Relaxed structures: Pm-3m CoGa(110) on P4/nmm SrTiN2(001)

4 cells of CoGa(110) on 3 of SrTiN2(001), with [001] along [110]; the film is strained by +2.5% and −3.3% in the plane and +1.0% along its normal. The learned potential PET-MAD placed the film on the substrate, for up to three pairs of terminations. DFT then relaxed up to 6 Å on each side of the interface, with the rest of the substrate held and the rest of the film rigid, and the same atoms of each slab alone.

The interface (24 Co, 24 Ga, 36 N, 18 Sr and 18 Ti atoms), relaxed in r2SCAN+rVV10:
120
Lattice="3.877 3.877 0 -7.7541 3.877 0 0 0 48" pbc="T T F"
Sr -3.87 1.942 6.899
Sr 0.007 1.942 6.899
Sr -3.87 5.819 6.899
N -5.812 3.877 7.056
N -1.935 3.877 7.056
N 1.942 3.877 7.056
Ti -5.814 3.88 8.871
Ti -1.937 3.88 8.871
Ti 1.941 3.88 8.871
N -0.002 0.002 9.531
N -1.942 1.941 9.533
N 1.935 1.941 9.533
N -3.879 3.879 9.531
N -0.002 3.879 9.531
N -1.942 5.818 9.533
Ti -3.877 1.94 10.189
Ti 0 1.94 10.189
Ti -3.877 5.817 10.189
N -3.877 1.938 12.017
N 0 1.938 12.017
N -3.877 5.816 12.017
Sr -5.816 3.877 12.123
Sr -1.939 3.877 12.123
Sr 1.939 3.877 12.123
Sr -3.877 1.938 14.613
Sr 0 1.938 14.613
Sr -3.877 5.816 14.613
N -5.816 3.877 14.72
N -1.939 3.877 14.72
N 1.939 3.877 14.72
Ti -5.816 3.877 16.548
Ti -1.939 3.877 16.548
Ti 1.939 3.877 16.548
N 0 0 17.215
N -1.939 1.938 17.215
N 1.939 1.938 17.215
N -3.877 3.877 17.215
N 0 3.877 17.215
N -1.939 5.816 17.215
Ti -3.877 1.938 17.881
Ti 0 1.938 17.881
Ti -3.877 5.816 17.881
N -3.877 1.938 19.709
N 0 1.938 19.709
N -3.877 5.816 19.709
Sr -5.816 3.877 19.816
Sr -1.939 3.877 19.816
Sr 1.939 3.877 19.816
Sr -3.877 1.938 22.305
Sr 0 1.938 22.305
Sr -3.877 5.816 22.305
N -5.816 3.877 22.412
N -1.939 3.877 22.412
N 1.939 3.877 22.412
Ti -5.818 3.874 24.246
Ti -1.94 3.875 24.243
Ti 1.937 3.876 24.243
N -1.941 1.937 24.893
N 1.937 1.938 24.87
N -3.878 3.876 24.868
N -0.002 3.875 24.888
N 3.872 3.872 24.874
N -1.945 5.811 24.877
Ti -3.888 1.943 25.559
Ti 0.005 1.929 25.559
Ti -3.883 5.81 25.569
N -3.888 1.946 27.359
N 0.008 1.929 27.359
N -3.889 5.804 27.369
Sr -1.922 3.847 27.627
Sr 1.909 3.894 27.627
Sr -5.829 3.864 27.753
Ga -0.605 0.353 30.71
Ga 1.29 2.263 30.665
Ga -3.553 3.227 30.662
Ga -1.585 5.209 30.713
Co -1.143 2.789 30.922
Co 0.855 4.675 30.922
Co -4.023 5.669 30.86
Co -5.953 3.738 30.952
Ga -2.082 1.794 32.849
Ga -0.144 3.733 32.847
Ga -4.981 4.712 32.84
Ga -3.059 6.632 32.84
Co 0.34 1.316 32.877
Co -4.499 2.278 32.877
Co 2.283 3.242 32.87
Co -2.573 4.22 32.87
Ga -0.628 0.34 34.86
Ga 1.31 2.278 34.863
Co -1.116 2.766 34.881
Ga -3.537 3.248 34.863
Co -5.959 3.732 34.876
Co 0.828 4.699 34.881
Ga -1.597 5.187 34.86
Co -4.021 5.671 34.88
Co 0.341 1.309 36.879
Ga -2.082 1.794 36.9
Co -4.506 2.278 36.879
Co 2.279 3.247 36.879
Ga -0.144 3.732 36.9
Co -2.567 4.216 36.879
Ga -4.99 4.702 36.9
Ga -3.051 6.64 36.9
Ga -0.628 0.34 38.906
Ga 1.311 2.278 38.906
Co -1.113 2.762 38.876
Ga -3.536 3.248 38.906
Co -5.959 3.731 38.876
Co 0.825 4.7 38.876
Ga -1.597 5.186 38.906
Co -4.021 5.67 38.876
Co 0.345 1.305 40.814
Co -4.501 2.274 40.814
Co 2.284 3.243 40.814
Co -2.563 4.213 40.814
Ga -2.079 1.791 41.087
Ga -0.14 3.729 41.087
Ga -4.986 4.698 41.087
Ga -3.048 6.637 41.087

The strained slab of Pm-3m CoGa(110) alone (24 Co and 24 Ga atoms), relaxed in r2SCAN+rVV10:
48
Lattice="3.877 3.877 0 -7.7541 3.877 0 0 0 24" pbc="T T F"
Ga -0.635 0.33 6.765
Ga 1.304 2.269 6.765
Ga -3.542 3.238 6.765
Ga -1.604 5.177 6.765
Co -1.119 2.753 7.059
Co -5.965 3.723 7.059
Co 0.819 4.692 7.059
Co -4.027 5.661 7.059
Co 0.332 1.301 8.988
Ga -2.091 1.786 8.97
Co -4.514 2.27 8.988
Co 2.271 3.24 8.988
Ga -0.152 3.724 8.97
Co -2.576 4.209 8.988
Ga -4.999 4.694 8.97
Ga -3.06 6.632 8.97
Ga -0.637 0.332 10.976
Ga 1.301 2.271 10.976
Co -1.122 2.755 11
Ga -3.545 3.24 10.976
Co -5.968 3.724 11
Co 0.817 4.694 11
Ga -1.607 5.178 10.976
Co -4.03 5.663 11
Co 0.332 1.301 12.995
Ga -2.091 1.786 13.016
Co -4.515 2.27 12.995
Co 2.27 3.239 12.995
Ga -0.153 3.724 13.016
Co -2.576 4.209 12.995
Ga -4.999 4.694 13.016
Ga -3.06 6.632 13.016
Ga -0.637 0.332 15.022
Ga 1.302 2.27 15.022
Co -1.122 2.754 14.993
Ga -3.545 3.24 15.022
Co -5.968 3.723 14.993
Co 0.816 4.692 14.993
Ga -1.606 5.178 15.022
Co -4.03 5.662 14.993
Co 0.336 1.297 16.93
Co -4.51 2.266 16.93
Co 2.275 3.236 16.93
Co -2.572 4.205 16.93
Ga -2.088 1.783 17.204
Ga -0.149 3.721 17.204
Ga -4.995 4.691 17.204
Ga -3.057 6.629 17.204
